Relaxed structures from a DFT study of a free-standing 2.99 nm thick (111) film of Al (Fm-3m); 13 atomic layers

They can include metastable forms, forms that only their symmetry keeps from distorting, and reference structures, such as a clean host or a free molecule. Many lattices were held, and may come from another functional.

A film (13 Al atoms), relaxed in PBEsol:
13
Lattice="2.8202 0 0 1.4101 2.4424 0 0 0 42.6" pbc="T T F"
Al 1.441 2.441 7.407
Al 2.85 1.63 9.74
Al 1.423 0.826 12.043
Al 0.006 0.007 14.363
Al 2.815 1.64 16.674
Al 1.405 0.826 18.976
Al 2.823 0.01 21.286
Al 2.83 1.633 23.597
Al 1.415 0.813 25.902
Al 4.222 2.43 28.21
Al 2.79 1.611 30.529
Al 1.368 0.801 32.829
Al 4.182 2.434 35.166

A film (13 Al atoms), relaxed in PBEsol:
13
Lattice="2.8202 0 0 1.4101 2.4424 0 0 0 42.6" pbc="T T F"
Al 0 0 7.47
Al 2.82 1.628 9.797
Al 1.41 0.814 12.085
Al 0 0 14.395
Al 2.82 1.628 16.697
Al 1.41 0.814 18.996
Al 0 0 21.3
Al 2.82 1.628 23.604
Al 1.41 0.814 25.903
Al 0 0 28.205
Al 2.82 1.628 30.515
Al 1.41 0.814 32.803
Al 0 0 35.13

A film (13 Al atoms), relaxed in r2SCAN:
13
Lattice="2.8202 0 0 1.4101 2.4424 0 0 0 42.6" pbc="T T F"
Al 0 0 7.472
Al 2.82 1.628 9.791
Al 1.41 0.814 12.087
Al 0 0 14.396
Al 2.82 1.628 16.696
Al 1.41 0.814 18.998
Al 0 0 21.3
Al 2.82 1.628 23.602
Al 1.41 0.814 25.904
Al 0 0 28.204
Al 2.82 1.628 30.513
Al 1.41 0.814 32.809
Al 0 0 35.128
